Relaxed structures from a DFT study of W on Co's site at the basal ⟨a⟩ edge dislocation in Co (P63/mmc)

They can include metastable forms and reference structures, such as a clean host or a free molecule. Learned potentials proposed many of the starting structures, and made any amorphous part.

The defect in the dipole's cell (Co743W, net moment 1229.8 μB), relaxed in RPBE with the first 506 atoms held:
744
Lattice="39.1538 0 0 0.0682 24.4975 2.1788 0 0 8.7151" pbc="T T T"
Co 9.427 5.296 0.511
Co 12.111 5.293 0.528
Co 4.012 5.225 0.642
Co 6.728 5.303 0.561
Co 14.832 5.261 0.603
Co 38.115 0.956 0.746
Co 1.569 1.085 0.725
Co 4.181 1.202 0.7
Co 14.694 1.227 0.691
Co 6.795 1.272 0.68
Co 9.428 1.291 0.673
Co 12.07 1.279 0.676
Co 32.853 4.818 0.712
Co 35.397 4.888 0.71
Co 37.952 4.985 0.704
Co 1.378 5.101 0.686
Co 17.511 5.135 0.667
Co 35.516 0.841 0.763
Co 5.88 9.446 0.857
Co 10.704 9.447 0.927
Co 8.297 9.457 0.914
Co 13.114 9.45 0.887
Co 8.098 3.301 1.234
Co 10.758 3.294 1.22
Co 2.815 3.167 1.345
Co 16.056 3.208 1.316
Co 5.452 3.277 1.287
Co 13.414 3.287 1.257
Co 34.178 2.823 1.438
Co 36.756 2.914 1.421
Co 0.197 3.033 1.391
Co 26.546 6.84 1.409
Co 29.05 6.818 1.407
Co 31.555 6.834 1.409
Co 24.046 6.899 1.417
Co 34.058 6.886 1.416
Co 21.556 6.989 1.432
Co 36.555 6.968 1.428
Co 39.034 7.077 1.449
Co 26.615 10.937 1.364
Co 29.065 10.918 1.356
Co 31.516 10.929 1.363
Co 24.162 10.996 1.392
Co 33.972 10.98 1.388
Co 21.711 11.099 1.433
Co 36.426 11.074 1.426
Co 36.335 15.195 1.408
Co 19.091 7.109 1.463
Co 2.326 7.209 1.496
Co 16.668 7.256 1.538
Co 19.27 11.233 1.478
Co 38.873 11.199 1.466
Co 2.159 11.333 1.507
Co 16.831 11.371 1.524
Co 38.774 15.333 1.453
Co 2.073 15.455 1.482
Co 4.541 15.55 1.504
Co 7.018 15.61 1.521
Co 9.498 15.634 1.53
Co 11.977 15.621 1.527
Co 14.454 15.571 1.511
Co 4.726 7.351 1.606
Co 4.603 11.448 1.552
Co 7.053 11.51 1.598
Co 9.497 11.519 1.625
Co 11.937 11.513 1.614
Co 14.385 11.471 1.573
Co 7.105 7.394 1.748
Co 14.284 7.38 1.679
Co 9.499 7.357 1.81
Co 11.901 7.366 1.789
Co 8.084 5.301 2.708
Co 10.768 5.293 2.689
Co 13.466 5.29 2.739
Co 31.512 12.983 2.747
Co 2.685 5.163 2.847
Co 16.184 5.202 2.819
Co 5.364 5.279 2.782
Co 24.104 8.946 2.848
Co 26.58 8.887 2.831
Co 29.059 8.865 2.824
Co 31.539 8.88 2.83
Co 34.017 8.931 2.846
Co 33.962 13.03 2.791
Co 36.408 13.135 2.837
Co 36.248 17.255 2.838
Co 36.815 0.895 2.934
Co 0.264 1.021 2.915
Co 2.875 1.147 2.892
Co 5.487 1.244 2.867
Co 16.001 1.18 2.883
Co 8.109 1.286 2.854
Co 10.75 1.288 2.852
Co 13.384 1.26 2.861
Co 31.582 4.795 2.891
Co 34.124 4.849 2.89
Co 36.673 4.933 2.886
Co 0.084 5.042 2.875
Co 18.818 5.07 2.862
Co 21.639 9.041 2.872
Co 36.488 9.019 2.867
Co 38.945 9.135 2.894
Co 19.189 9.169 2.905
Co 2.234 9.27 2.934
Co 38.848 13.268 2.879
Co 2.138 13.397 2.919
Co 16.854 13.429 2.932
Co 38.682 17.392 2.898
Co 2 17.507 2.923
Co 4.494 17.596 2.936
Co 14.507 17.618 2.94
Co 6.996 17.656 2.944
Co 9.501 17.681 2.947
Co 12.005 17.668 2.946
Co 1.774 21.559 2.94
Co 4.356 21.657 2.92
Co 6.929 21.723 2.91
Co 12.077 21.736 2.91
Co 14.652 21.68 2.919
Co 9.502 21.751 2.907
Co 34.22 0.796 2.95
Co 16.754 9.315 2.956
Co 4.665 9.403 2.997
Co 14.325 9.43 3.032
Co 4.591 13.5 2.958
Co 14.402 13.522 2.971
Co 7.047 13.562 2.987
Co 9.499 13.581 2.998
Co 11.949 13.57 2.994
Co 35.703 21.3 3.024
Co 38.328 21.434 2.974
Co 9.501 9.449 3.107
Co 7.091 9.462 3.068
Co 11.908 9.45 3.091
Co 6.774 3.299 3.437
Co 9.428 3.297 3.399
Co 12.088 3.293 3.412
Co 1.503 3.099 3.549
Co 4.133 3.23 3.496
Co 14.736 3.26 3.465
Co 27.841 10.923 3.537
Co 30.29 10.92 3.536
Co 35.466 2.864 3.609
Co 38.051 2.971 3.586
Co 27.798 6.824 3.586
Co 30.302 6.821 3.586
Co 22.799 6.94 3.602
Co 25.295 6.865 3.591
Co 32.807 6.855 3.591
Co 35.308 6.923 3.6
Co 20.319 7.046 3.622
Co 37.798 7.02 3.615
Co 1.109 7.141 3.646
Co 32.744 10.949 3.552
Co 22.936 11.042 3.591
Co 25.389 10.961 3.555
Co 35.2 11.022 3.585
Co 37.65 11.134 3.625
Co 20.49 11.164 3.634
Co 35.12 15.127 3.555
Co 37.553 15.265 3.612
Co 0.845 15.397 3.647
Co 3.142 19.59 3.646
Co 5.689 19.667 3.643
Co 8.231 19.712 3.642
Co 10.772 19.718 3.642
Co 13.314 19.685 3.644
Co 36.955 23.383 3.635
Co 0.411 23.512 3.613
Co 3.012 23.633 3.595
Co 5.606 23.722 3.579
Co 13.402 23.739 3.573
Co 8.2 23.768 3.565
Co 10.802 23.773 3.561
Co 17.873 7.18 3.671
Co 3.531 7.281 3.721
Co 0.939 11.266 3.665
Co 18.051 11.304 3.68
Co 3.38 11.396 3.708
Co 15.61 11.429 3.727
Co 3.305 15.506 3.672
Co 15.69 15.533 3.68
Co 5.779 15.585 3.692
Co 8.258 15.627 3.706
Co 10.738 15.632 3.709
Co 13.216 15.601 3.699
Co 37.147 19.369 3.677
Co 0.583 19.487 3.654
Co 15.473 7.331 3.782
Co 5.828 11.487 3.755
Co 8.277 11.519 3.794
Co 10.717 11.517 3.803
Co 13.16 11.499 3.775
Co 5.916 7.396 3.861
Co 13.095 7.382 3.925
Co 8.299 7.373 3.97
Co 10.701 7.354 3.988
Co 6.728 5.302 4.919
Co 9.427 5.296 4.868
Co 12.111 5.294 4.886
Co 32.736 12.999 4.946
Co 14.694 1.227 5.049
Co 6.795 1.272 5.037
Co 9.428 1.291 5.031
Co 12.07 1.279 5.034
Co 1.378 5.101 5.043
Co 17.511 5.135 5.024
Co 4.011 5.226 4.999
Co 14.831 5.261 4.96
Co 25.342 8.911 5.017
Co 27.82 8.871 5.004
Co 30.299 8.868 5.004
Co 32.779 8.901 5.016
Co 22.87 8.989 5.038
Co 35.254 8.971 5.035
Co 35.186 13.076 4.993
Co 37.628 13.2 5.037
Co 35.048 17.182 4.961
Co 35.516 0.841 5.121
Co 38.115 0.956 5.104
Co 1.569 1.085 5.083
Co 4.181 1.202 5.058
Co 32.853 4.818 5.07
Co 35.397 4.888 5.068
Co 37.952 4.985 5.061
Co 20.412 9.102 5.065
Co 37.719 9.074 5.058
Co 1.014 9.201 5.09
Co 17.97 9.241 5.106
Co 3.45 9.34 5.14
Co 0.915 13.334 5.078
Co 18.077 13.368 5.088
Co 3.363 13.453 5.117
Co 15.628 13.481 5.131
Co 37.459 17.326 5.054
Co 0.76 17.452 5.092
Co 3.245 17.555 5.109
Co 5.744 17.63 5.119
Co 13.257 17.647 5.123
Co 15.755 17.58 5.113
Co 8.248 17.673 5.125
Co 10.753 17.679 5.126
Co 0.477 21.499 5.134
Co 3.067 21.612 5.108
Co 5.642 21.695 5.093
Co 8.215 21.742 5.087
Co 10.789 21.749 5.087
Co 13.364 21.713 5.092
Co 5.88 9.446 5.214
Co 15.539 9.382 5.171
Co 13.114 9.45 5.245
Co 5.819 13.536 5.153
Co 8.274 13.576 5.174
Co 10.724 13.579 5.176
Co 13.175 13.552 5.164
Co 37.018 21.367 5.176
Co 10.704 9.447 5.285
Co 8.297 9.457 5.272
Co 5.452 3.278 5.645
Co 8.099 3.301 5.591
Co 10.759 3.294 5.577
Co 13.414 3.287 5.615
Co 0.197 3.033 5.748
Co 2.815 3.167 5.703
Co 16.056 3.208 5.674
Co 26.615 10.937 5.722
Co 29.065 10.918 5.714
Co 31.516 10.929 5.72
Co 24.162 10.996 5.749
Co 33.972 10.98 5.746
Co 33.904 15.072 5.696
Co 6.902 23.75 5.75
Co 9.5 23.775 5.739
Co 12.103 23.761 5.744
Co 34.178 2.823 5.795
Co 36.756 2.914 5.778
Co 26.546 6.84 5.767
Co 29.05 6.818 5.765
Co 31.555 6.834 5.767
Co 24.046 6.899 5.774
Co 34.058 6.886 5.774
Co 21.556 6.989 5.789
Co 36.555 6.968 5.786
Co 19.091 7.109 5.82
Co 39.034 7.077 5.806
Co 21.711 11.099 5.791
Co 36.426 11.074 5.784
Co 19.27 11.233 5.835
Co 38.873 11.199 5.823
Co 36.335 15.195 5.766
Co 38.774 15.333 5.81
Co 2.073 15.455 5.839
Co 38.447 19.429 5.842
Co 1.865 19.542 5.828
Co 4.416 19.633 5.823
Co 6.96 19.694 5.821
Co 9.501 19.72 5.82
Co 12.043 19.706 5.822
Co 14.587 19.655 5.824
Co 35.649 23.324 5.827
Co 38.261 23.447 5.803
Co 1.712 23.575 5.783
Co 4.309 23.683 5.766
Co 14.7 23.706 5.76
Co 2.326 7.209 5.854
Co 16.668 7.256 5.895
Co 2.159 11.333 5.865
Co 4.603 11.448 5.91
Co 16.831 11.371 5.882
Co 14.385 11.471 5.93
Co 4.541 15.55 5.861
Co 7.018 15.61 5.879
Co 9.498 15.634 5.888
Co 11.977 15.621 5.884
Co 14.454 15.571 5.869
Co 35.831 19.305 5.878
Co 4.726 7.352 5.964
Co 14.284 7.38 6.036
Co 7.053 11.51 5.956
Co 9.497 11.519 5.982
Co 11.937 11.513 5.972
Co 7.105 7.393 6.106
Co 11.901 7.366 6.147
Co 9.498 7.357 6.167
Co 10.768 5.293 7.047
Co 5.364 5.28 7.14
Co 8.084 5.301 7.065
Co 13.467 5.29 7.097
Co 31.512 12.983 7.104
Co 33.962 13.03 7.148
Co 2.875 1.147 7.249
Co 5.487 1.244 7.225
Co 16.001 1.18 7.24
Co 8.109 1.286 7.211
Co 10.75 1.288 7.21
Co 13.385 1.26 7.218
Co 31.582 4.795 7.249
Co 34.124 4.849 7.248
Co 36.673 4.933 7.244
Co 0.084 5.042 7.233
Co 18.818 5.07 7.22
Co 2.685 5.163 7.205
Co 16.184 5.202 7.176
Co 24.104 8.946 7.205
Co 26.58 8.887 7.188
Co 29.059 8.865 7.181
Co 31.539 8.88 7.188
Co 34.017 8.931 7.204
Co 21.639 9.041 7.229
Co 36.488 9.019 7.225
Co 36.408 13.135 7.194
Co 38.848 13.268 7.237
Co 36.248 17.255 7.195
Co 34.22 0.796 7.308
Co 36.815 0.895 7.292
Co 0.264 1.021 7.273
Co 38.945 9.135 7.252
Co 19.189 9.169 7.262
Co 2.234 9.27 7.291
Co 16.754 9.314 7.314
Co 2.138 13.397 7.276
Co 16.854 13.429 7.289
Co 4.591 13.5 7.315
Co 14.402 13.522 7.328
Co 7.047 13.562 7.345
Co 38.682 17.392 7.256
Co 2 17.507 7.28
Co 4.494 17.596 7.293
Co 14.507 17.618 7.297
Co 6.996 17.656 7.302
Co 9.501 17.681 7.305
Co 12.005 17.668 7.304
Co 38.328 21.434 7.332
Co 1.774 21.558 7.298
Co 4.356 21.658 7.278
Co 6.929 21.723 7.268
Co 12.077 21.736 7.267
Co 14.652 21.68 7.276
Co 9.502 21.751 7.265
Co 4.665 9.403 7.354
Co 14.325 9.43 7.389
Co 7.091 9.461 7.426
Co 11.908 9.45 7.449
Co 9.499 13.581 7.356
Co 11.949 13.57 7.351
Co 35.703 21.3 7.382
Co 9.501 9.449 7.464
Co 6.773 3.299 7.794
Co 9.428 3.296 7.756
Co 12.088 3.293 7.769
Co 14.736 3.26 7.823
Co 38.051 2.971 7.944
Co 1.503 3.099 7.906
Co 4.133 3.23 7.853
Co 27.798 6.824 7.944
Co 30.302 6.821 7.944
Co 25.295 6.865 7.948
Co 32.807 6.855 7.948
Co 27.841 10.923 7.894
Co 30.29 10.92 7.894
Co 32.744 10.949 7.909
Co 22.936 11.042 7.948
Co 25.389 10.961 7.912
Co 35.2 11.022 7.943
Co 35.12 15.127 7.912
Co 5.605 23.722 7.937
Co 13.402 23.739 7.93
Co 8.2 23.768 7.922
Co 10.802 23.773 7.919
Co 35.466 2.864 7.967
Co 22.799 6.94 7.959
Co 35.308 6.923 7.958
Co 20.319 7.046 7.98
Co 37.798 7.02 7.973
Co 1.109 7.141 8.003
Co 17.873 7.18 8.028
Co 37.65 11.134 7.982
Co 20.49 11.164 7.992
Co 0.939 11.266 8.022
Co 18.051 11.304 8.037
Co 37.553 15.265 7.969
Co 0.845 15.397 8.005
Co 3.305 15.506 8.03
Co 15.69 15.532 8.037
Co 5.779 15.585 8.049
Co 37.147 19.368 8.035
Co 0.583 19.487 8.012
Co 3.142 19.59 8.003
Co 5.689 19.667 8
Co 8.231 19.712 7.999
Co 10.772 19.718 8
Co 13.314 19.685 8.001
Co 36.955 23.383 7.993
Co 0.411 23.512 7.971
Co 3.012 23.633 7.953
Co 3.531 7.281 8.078
Co 15.473 7.33 8.139
Co 3.38 11.396 8.066
Co 15.61 11.429 8.085
Co 5.828 11.487 8.112
Co 13.16 11.5 8.132
Co 8.258 15.627 8.063
Co 10.738 15.632 8.067
Co 13.216 15.601 8.056
Co 5.916 7.397 8.218
Co 8.276 11.519 8.152
Co 10.717 11.517 8.16
Co 8.298 7.372 8.327
Co 10.701 7.354 8.346
Co 13.095 7.382 8.282
Co 32.736 12.999 9.303
Co 35.186 13.076 9.35
Co 35.048 17.182 9.318
Co 25.342 8.911 9.374
Co 27.82 8.871 9.362
Co 30.299 8.868 9.361
Co 32.779 8.901 9.373
Co 22.87 8.989 9.395
Co 35.254 8.971 9.392
Co 20.412 9.102 9.423
Co 37.719 9.074 9.416
Co 1.014 9.201 9.448
Co 37.628 13.2 9.395
Co 0.915 13.334 9.435
Co 18.077 13.368 9.446
Co 37.459 17.326 9.411
Co 0.76 17.452 9.449
Co 5.642 21.695 9.45
Co 8.215 21.742 9.444
Co 10.789 21.749 9.444
Co 13.364 21.713 9.449
Co 17.97 9.241 9.464
Co 3.45 9.34 9.498
Co 15.539 9.382 9.529
Co 3.363 13.453 9.475
Co 5.819 13.536 9.511
Co 15.628 13.481 9.489
Co 8.274 13.576 9.531
Co 10.724 13.579 9.534
Co 13.175 13.551 9.521
Co 3.245 17.555 9.466
Co 5.744 17.63 9.477
Co 13.257 17.647 9.48
Co 15.755 17.58 9.471
Co 8.248 17.673 9.482
Co 10.753 17.679 9.484
Co 37.018 21.367 9.533
Co 0.477 21.499 9.492
Co 3.066 21.612 9.465
Co 33.904 15.072 10.053
Co 1.712 23.575 10.14
Co 4.309 23.683 10.124
Co 6.902 23.75 10.108
Co 14.7 23.706 10.117
Co 9.5 23.776 10.097
Co 12.103 23.761 10.102
Co 35.831 19.305 10.236
Co 38.447 19.429 10.2
Co 1.865 19.542 10.185
Co 4.416 19.632 10.18
Co 6.96 19.694 10.178
Co 9.501 19.72 10.178
Co 12.043 19.706 10.179
Co 14.587 19.655 10.181
Co 35.649 23.324 10.184
Co 38.261 23.447 10.16
Co 19.92 0.991 0.741
Co 17.307 1.122 0.717
Co 25.227 4.829 0.709
Co 27.77 4.786 0.712
Co 30.312 4.783 0.713
Co 22.678 4.906 0.705
Co 20.112 5.011 0.694
Co 27.733 0.745 0.785
Co 30.33 0.73 0.792
Co 25.126 0.768 0.777
Co 32.925 0.763 0.779
Co 22.522 0.876 0.755
Co 24.245 15.084 1.342
Co 23.88 2.838 1.431
Co 26.457 2.774 1.443
Co 29.034 2.752 1.448
Co 31.607 2.767 1.446
Co 21.293 2.942 1.409
Co 18.687 3.07 1.37
Co 21.819 15.225 1.412
Co 19.379 15.365 1.458
Co 16.924 15.484 1.489
Co 29.078 17.143 2.542
Co 26.678 17.113 2.581
Co 31.477 17.118 2.582
Co 26.629 12.986 2.749
Co 29.071 12.98 2.728
Co 24.303 17.132 2.718
Co 33.857 17.119 2.71
Co 24.179 13.044 2.793
Co 21.736 13.161 2.84
Co 21.91 17.282 2.842
Co 21.226 0.925 2.929
Co 18.615 1.057 2.909
Co 26.499 4.803 2.89
Co 29.041 4.781 2.892
Co 23.953 4.864 2.886
Co 21.398 4.956 2.88
Co 19.298 13.301 2.887
Co 19.475 17.422 2.902
Co 17 17.534 2.926
Co 17.228 21.589 2.936
Co 29.027 0.727 2.972
Co 31.628 0.74 2.966
Co 23.827 0.823 2.954
Co 26.425 0.758 2.973
Co 22.422 21.33 3.008
Co 19.824 21.468 2.969
W 25.109 21.228 3.085
Co 27.79 21.205 3.112
Co 30.419 21.202 3.124
Co 33.068 21.209 3.081
Co 27.872 15.045 3.432
Co 30.279 15.046 3.432
Co 17.374 3.141 3.524
Co 25.459 15.048 3.484
Co 32.691 15.042 3.481
Co 25.169 2.803 3.617
Co 27.746 2.758 3.625
Co 30.321 2.753 3.627
Co 32.892 2.79 3.622
Co 22.588 2.887 3.6
Co 19.993 3.003 3.571
Co 23.03 15.146 3.56
Co 20.599 15.295 3.617
Co 15.859 19.615 3.647
Co 21.205 23.417 3.63
Co 18.596 23.547 3.607
Co 15.996 23.663 3.589
Co 18.153 15.427 3.654
Co 23.61 19.237 3.721
Co 34.491 19.244 3.732
Co 20.997 19.396 3.672
Co 18.415 19.518 3.654
Co 29.094 23.214 3.684
Co 31.728 23.22 3.678
Co 23.799 23.321 3.67
Co 26.486 23.259 3.694
Co 34.344 23.275 3.661
Co 26.45 19.168 3.835
Co 29.086 19.2 3.847
Co 31.77 19.198 3.81
Co 27.882 17.126 4.733
Co 30.283 17.133 4.732
Co 25.49 17.101 4.819
Co 32.669 17.101 4.815
Co 25.404 13.008 4.949
Co 27.852 12.98 4.912
Co 30.291 12.978 4.912
Co 22.956 13.096 4.996
Co 20.517 13.229 5.043
Co 23.111 17.189 4.975
Co 25.125 0.769 5.137
Co 32.924 0.762 5.137
Co 22.526 0.867 5.119
Co 19.921 0.99 5.099
Co 17.308 1.122 5.075
Co 25.227 4.83 5.067
Co 27.77 4.786 5.07
Co 30.311 4.783 5.071
Co 22.678 4.905 5.063
Co 20.112 5.011 5.052
Co 20.698 17.354 5.057
Co 18.241 17.481 5.095
Co 18.524 21.531 5.129
Co 15.939 21.639 5.105
Co 27.727 0.734 5.151
Co 30.328 0.727 5.151
Co 34.385 21.243 5.231
Co 23.745 21.265 5.25
Co 21.128 21.398 5.17
Co 26.454 21.207 5.311
Co 29.095 21.204 5.309
Co 31.744 21.198 5.285
Co 26.668 15.039 5.631
Co 29.076 15.047 5.606
Co 31.483 15.038 5.63
Co 18.687 3.07 5.728
Co 24.246 15.087 5.702
Co 29.033 2.749 5.805
Co 23.881 2.838 5.787
Co 26.455 2.773 5.799
Co 31.606 2.766 5.804
Co 21.293 2.94 5.766
Co 21.814 15.218 5.772
Co 19.377 15.364 5.817
Co 16.923 15.484 5.846
Co 19.703 19.458 5.84
Co 17.135 19.569 5.829
Co 25.136 23.248 5.829
Co 22.508 23.353 5.827
Co 19.9 23.482 5.797
Co 17.295 23.609 5.777
Co 25.016 19.231 5.915
Co 22.308 19.326 5.869
Co 27.78 23.218 5.867
Co 30.413 23.212 5.861
Co 33.038 23.241 5.85
Co 27.756 19.198 6.017
Co 30.426 19.199 6.017
Co 33.132 19.204 5.952
Co 26.69 17.11 6.937
Co 29.085 17.143 6.901
Co 31.481 17.114 6.94
Co 26.63 12.987 7.106
Co 29.071 12.979 7.087
Co 33.858 17.12 7.068
Co 24.313 17.153 7.073
Co 26.498 4.803 7.247
Co 29.041 4.78 7.249
Co 23.954 4.863 7.244
Co 21.398 4.956 7.237
Co 24.178 13.044 7.151
Co 21.737 13.161 7.2
Co 19.298 13.3 7.245
Co 21.913 17.281 7.202
Co 29.027 0.721 7.331
Co 31.627 0.739 7.323
Co 23.823 0.82 7.302
Co 26.428 0.753 7.319
Co 21.225 0.921 7.288
Co 18.615 1.056 7.266
Co 19.475 17.421 7.259
Co 17.001 17.534 7.284
Co 19.822 21.467 7.326
Co 17.229 21.589 7.294
Co 25.095 21.223 7.426
Co 33.066 21.208 7.439
Co 22.433 21.328 7.375
Co 27.772 21.199 7.475
Co 30.42 21.2 7.482
Co 25.459 15.046 7.837
Co 27.873 15.048 7.792
Co 30.279 15.045 7.79
Co 32.692 15.041 7.838
Co 19.995 3.001 7.928
Co 17.374 3.141 7.881
Co 23.034 15.156 7.917
Co 15.997 23.663 7.947
Co 25.169 2.799 7.975
Co 27.745 2.758 7.981
Co 30.318 2.752 7.983
Co 32.892 2.789 7.979
Co 22.589 2.888 7.956
Co 20.599 15.295 7.976
Co 18.153 15.427 8.011
Co 21 19.395 8.031
Co 18.416 19.517 8.012
Co 15.86 19.615 8.005
Co 26.451 23.224 8.025
Co 29.09 23.209 8.043
Co 31.727 23.219 8.036
Co 23.824 23.293 8.006
Co 34.344 23.275 8.019
Co 21.206 23.415 7.99
Co 18.597 23.547 7.966
Co 26.367 19.19 8.148
Co 34.492 19.244 8.089
Co 23.647 19.271 8.067
Co 29.082 19.201 8.207
Co 31.77 19.195 8.17
Co 27.883 17.141 9.089
Co 30.285 17.133 9.089
Co 25.503 17.079 9.175
Co 32.67 17.099 9.173
Co 25.404 13.009 9.306
Co 27.852 12.979 9.27
Co 30.291 12.979 9.27
Co 23.119 17.213 9.323
Co 22.956 13.098 9.353
Co 20.517 13.231 9.401
Co 20.701 17.357 9.416
Co 18.242 17.482 9.453
Co 21.131 21.399 9.524
Co 18.525 21.531 9.488
Co 15.939 21.639 9.462
Co 26.439 21.2 9.597
Co 31.743 21.197 9.646
Co 34.385 21.242 9.589
Co 23.757 21.264 9.552
Co 29.087 21.204 9.663
Co 26.671 15.036 9.99
Co 31.484 15.039 9.989
Co 29.076 15.051 9.961
Co 17.296 23.609 10.135
Co 22.32 19.339 10.227
Co 19.704 19.459 10.198
Co 17.136 19.57 10.186
Co 27.755 23.206 10.222
Co 30.409 23.209 10.219
Co 33.037 23.24 10.207
Co 22.526 23.343 10.182
Co 25.137 23.268 10.185
Co 19.902 23.481 10.155
Co 25.003 19.188 10.273
Co 33.129 19.203 10.31
Co 27.712 19.211 10.368
Co 30.417 19.2 10.372
